Relaxed structures: I4/mmm BaO2(110) on R-3c Al2O3(01-12)

4 cells of BaO2(110) on 3 of Al2O3(01-12), with [1-10] along [01-1-1]; the film is strained by +4.6% and −4.6% in the plane and +0.5% along its normal. The learned potential PET-MAD placed the film on the substrate, for up to three pairs of terminations. DFT then relaxed up to 6 Å on each side of the interface, with the rest of the substrate held and the rest of the film rigid, and the same atoms of each slab alone.

The interface (60 Al, 28 Ba and 146 O atoms), relaxed in r2SCAN+rVV10:
234
Lattice="0 5.1145 0 -14.2472 0 0 0 0 48" pbc="T T F"
O -11.106 1.017 6.631
O -6.357 1.017 6.631
O -1.608 1.017 6.631
O -10.264 3.575 6.632
O -5.515 3.575 6.632
O -0.766 3.575 6.632
Al -9.633 0.123 7.039
Al -4.884 0.123 7.039
Al -0.135 0.123 7.039
Al -11.737 2.68 7.04
Al -6.988 2.68 7.04
Al -2.239 2.68 7.04
O -13.317 1.597 7.545
O -8.568 1.597 7.545
O -3.819 1.597 7.545
O -12.803 4.154 7.546
O -8.053 4.154 7.546
O -3.304 4.154 7.546
Al -11.89 0.474 8.32
Al -7.141 0.474 8.32
Al -2.392 0.474 8.32
Al -14.229 3.032 8.321
Al -9.48 3.032 8.321
Al -4.731 3.032 8.321
O -11.137 2.291 8.77
O -6.388 2.291 8.77
O -1.639 2.291 8.77
O -10.233 4.849 8.771
O -5.484 4.849 8.771
O -0.735 4.849 8.771
O -12.609 0.562 10.046
O -7.86 0.562 10.046
O -3.111 0.562 10.046
O -13.511 3.118 10.047
O -8.762 3.118 10.047
O -4.013 3.118 10.047
Al -11.872 2.348 10.432
Al -7.122 2.348 10.432
Al -2.373 2.348 10.432
Al -9.499 4.905 10.434
Al -4.75 4.905 10.434
Al -0.001 4.905 10.434
O -10.418 1.233 11.14
O -5.669 1.233 11.14
O -0.92 1.233 11.14
O -10.953 3.791 11.14
O -6.203 3.791 11.14
O -1.454 3.791 11.14
Al -11.873 0.119 11.848
Al -7.124 0.119 11.848
Al -2.374 0.119 11.848
Al -9.498 2.676 11.848
Al -4.749 2.676 11.848
Al 0 2.676 11.848
O -12.6 1.909 12.204
O -7.851 1.909 12.204
O -3.102 1.909 12.204
O -13.52 4.466 12.204
O -8.771 4.466 12.204
O -4.022 4.466 12.204
O -11.145 0.206 13.549
O -6.396 0.206 13.549
O -1.647 0.206 13.549
O -10.225 2.763 13.549
O -5.476 2.763 13.549
O -0.727 2.763 13.549
Al -11.873 1.996 13.904
Al -7.124 1.996 13.904
Al -2.374 1.996 13.904
Al -9.498 4.553 13.904
Al -4.749 4.553 13.904
Al 0 4.553 13.904
O -13.327 0.881 14.612
O -8.578 0.881 14.612
O -3.829 0.881 14.612
O -12.793 3.438 14.612
O -8.044 3.438 14.612
O -3.295 3.438 14.612
Al -9.498 2.323 15.32
Al -4.749 2.323 15.32
Al 0 2.323 15.32
Al -11.873 4.881 15.32
Al -7.124 4.881 15.32
Al -2.374 4.881 15.32
O -11.145 1.556 15.675
O -6.396 1.556 15.675
O -1.647 1.556 15.675
O -10.225 4.114 15.675
O -5.476 4.114 15.675
O -0.727 4.114 15.675
O -13.52 2.411 17.021
O -8.771 2.411 17.021
O -4.022 2.411 17.021
O -12.6 4.968 17.021
O -7.851 4.968 17.021
O -3.102 4.968 17.021
Al -11.873 1.643 17.376
Al -7.124 1.643 17.376
Al -2.374 1.643 17.376
Al -9.498 4.201 17.376
Al -4.749 4.201 17.376
Al 0 4.201 17.376
O -10.415 0.527 18.051
O -5.668 0.533 18.098
O -0.927 0.521 18.073
O -10.945 3.077 18.053
O -6.205 3.088 18.093
O -1.461 3.091 18.072
Al -0.022 1.964 18.749
Al -11.875 4.506 18.719
Al -9.469 1.957 18.756
Al -4.755 1.986 18.848
Al -7.094 4.539 18.834
Al -2.399 4.528 18.822
O -12.615 1.187 19.124
O -13.517 3.753 19.146
O -7.849 1.2 19.203
O -3.116 1.196 19.199
O -8.748 3.75 19.172
O -4.027 3.763 19.216
O -10.246 2.017 20.399
O -0.766 2.027 20.408
O -11.088 4.572 20.356
O -5.452 2.062 20.538
O -6.42 4.609 20.542
O -1.674 4.593 20.507
Al -11.874 1.246 20.785
Al -0.058 3.835 20.828
Al -7.056 1.288 20.947
Al -9.426 3.84 20.872
Al -2.449 1.264 20.951
Al -4.752 3.841 20.997
O -13.293 0.12 21.535
O -12.766 2.666 21.514
O -8.613 0.162 21.711
O -8.105 2.7 21.702
O -3.803 0.181 21.776
O -3.278 2.729 21.77
Al -0.033 1.624 22.021
Al -11.776 4.133 21.954
Al -9.688 1.613 22.076
Al -7.114 4.235 22.416
Al -2.207 4.185 22.422
O -11.138 0.67 22.524
Al -4.812 1.672 22.519
O -1.467 0.78 22.63
O -10.351 3.265 22.571
O -0.61 3.281 22.561
O -6.412 0.829 22.677
O -5.557 3.38 22.677
O -2.6 3.86 24.189
O -4.262 1.56 24.343
O -7.543 4.12 24.322
Ba -8.023 1.622 24.921
Ba -1.233 1.849 25.037
O -8.779 4.196 25.143
Ba -4.869 4.219 25.116
Ba -11.521 4.315 25.068
O -12.675 1.759 25.215
O -5.392 1.645 25.312
O -1.893 4.415 25.342
O -11.197 1.757 25.443
O -7.587 1.682 27.692
Ba -12.057 1.729 27.847
O -9.074 1.674 27.808
O -2.117 1.749 27.831
O -12.713 4.285 27.76
Ba -4.872 1.686 27.934
O -0.627 1.747 27.857
Ba -8.43 4.234 27.889
O -5.645 4.244 27.922
O -4.155 4.242 27.909
O -11.22 4.288 27.858
Ba -1.363 4.307 27.897
O -12.749 1.694 30.58
O -11.26 1.725 30.586
Ba -8.442 1.709 30.581
O -5.625 1.694 30.58
O -4.136 1.725 30.586
Ba -1.318 1.709 30.581
Ba -12.004 4.266 30.581
O -9.187 4.251 30.58
O -7.698 4.282 30.586
Ba -4.88 4.266 30.581
O -2.064 4.251 30.58
O -0.575 4.282 30.586
Ba -12.004 1.709 33.275
O -9.187 1.694 33.274
O -7.698 1.725 33.28
Ba -4.88 1.709 33.275
O -2.064 1.694 33.274
O -0.575 1.725 33.28
O -12.749 4.251 33.274
O -11.26 4.282 33.28
Ba -8.442 4.266 33.275
O -5.625 4.251 33.274
O -4.136 4.282 33.28
Ba -1.318 4.266 33.275
O -12.749 1.694 35.968
O -11.26 1.725 35.975
Ba -8.442 1.709 35.97
O -5.625 1.694 35.968
O -4.136 1.725 35.975
Ba -1.318 1.709 35.97
Ba -12.004 4.266 35.97
O -9.187 4.251 35.968
O -7.698 4.282 35.975
Ba -4.88 4.266 35.97
O -2.064 4.251 35.968
O -0.575 4.282 35.975
Ba -12.008 1.707 38.677
O -9.191 1.708 38.723
O -7.699 1.71 38.731
Ba -4.884 1.707 38.677
O -2.068 1.708 38.723
O -0.575 1.71 38.731
O -12.753 4.266 38.723
O -11.261 4.267 38.731
Ba -8.446 4.264 38.677
O -5.63 4.266 38.723
O -4.137 4.267 38.731
Ba -1.322 4.264 38.677
O -12.752 1.707 41.32
O -11.262 1.707 41.33
O -5.628 1.707 41.32
O -4.138 1.707 41.33
O -9.19 4.264 41.32
O -7.7 4.264 41.33
O -2.066 4.264 41.32
O -0.576 4.264 41.33
Ba -8.449 1.705 41.365
Ba -1.325 1.705 41.365
Ba -12.011 4.263 41.365
Ba -4.887 4.263 41.365

The strained slab of I4/mmm BaO2(110) alone (28 Ba and 56 O atoms), relaxed in r2SCAN+rVV10:
84
Lattice="0 5.1145 0 -14.2472 0 0 0 0 30.24" pbc="T T F"
Ba -8.438 1.709 7.048
Ba -1.315 1.709 7.048
Ba -12 4.266 7.048
Ba -4.877 4.266 7.048
O -12.746 1.709 7.077
O -11.251 1.709 7.071
O -5.622 1.709 7.077
O -4.128 1.709 7.071
O -9.184 4.266 7.077
O -7.689 4.266 7.071
O -2.06 4.266 7.077
O -0.566 4.266 7.071
Ba -11.997 1.71 9.715
O -9.182 1.709 9.696
O -7.691 1.71 9.693
Ba -4.873 1.71 9.715
O -2.058 1.709 9.696
O -0.568 1.71 9.693
O -12.744 4.266 9.696
O -11.253 4.268 9.693
Ba -8.435 4.267 9.715
O -5.62 4.266 9.696
O -4.129 4.268 9.693
Ba -1.311 4.267 9.715
O -12.745 1.695 12.423
O -11.256 1.726 12.429
Ba -8.438 1.71 12.424
O -5.621 1.695 12.423
O -4.132 1.726 12.429
Ba -1.314 1.71 12.424
Ba -11.999 4.267 12.424
O -9.183 4.252 12.423
O -7.694 4.283 12.429
Ba -4.876 4.267 12.424
O -2.059 4.252 12.423
O -0.571 4.283 12.429
Ba -11.999 1.71 15.119
O -9.183 1.695 15.117
O -7.694 1.726 15.124
Ba -4.876 1.71 15.119
O -2.059 1.695 15.117
O -0.571 1.726 15.124
O -12.745 4.252 15.117
O -11.256 4.283 15.124
Ba -8.438 4.267 15.119
O -5.621 4.252 15.117
O -4.132 4.283 15.124
Ba -1.314 4.267 15.119
O -12.745 1.695 17.812
O -11.256 1.726 17.818
Ba -8.438 1.71 17.813
O -5.621 1.695 17.812
O -4.132 1.726 17.818
Ba -1.314 1.71 17.813
Ba -11.999 4.267 17.813
O -9.183 4.252 17.812
O -7.694 4.283 17.818
Ba -4.876 4.267 17.813
O -2.059 4.252 17.812
O -0.571 4.283 17.818
Ba -12.003 1.708 20.521
Ba -4.88 1.708 20.521
Ba -8.442 4.265 20.521
Ba -1.318 4.265 20.521
O -9.187 1.71 20.566
O -7.695 1.711 20.574
O -2.064 1.71 20.566
O -0.571 1.711 20.574
O -12.749 4.267 20.566
O -11.256 4.269 20.574
O -5.626 4.267 20.566
O -4.133 4.269 20.574
O -12.748 1.708 23.163
O -11.258 1.708 23.173
Ba -8.445 1.706 23.209
O -5.624 1.708 23.163
O -4.134 1.708 23.173
Ba -1.321 1.706 23.209
Ba -12.007 4.264 23.209
O -9.186 4.265 23.163
O -7.696 4.266 23.173
Ba -4.883 4.264 23.209
O -2.062 4.265 23.163
O -0.572 4.266 23.173
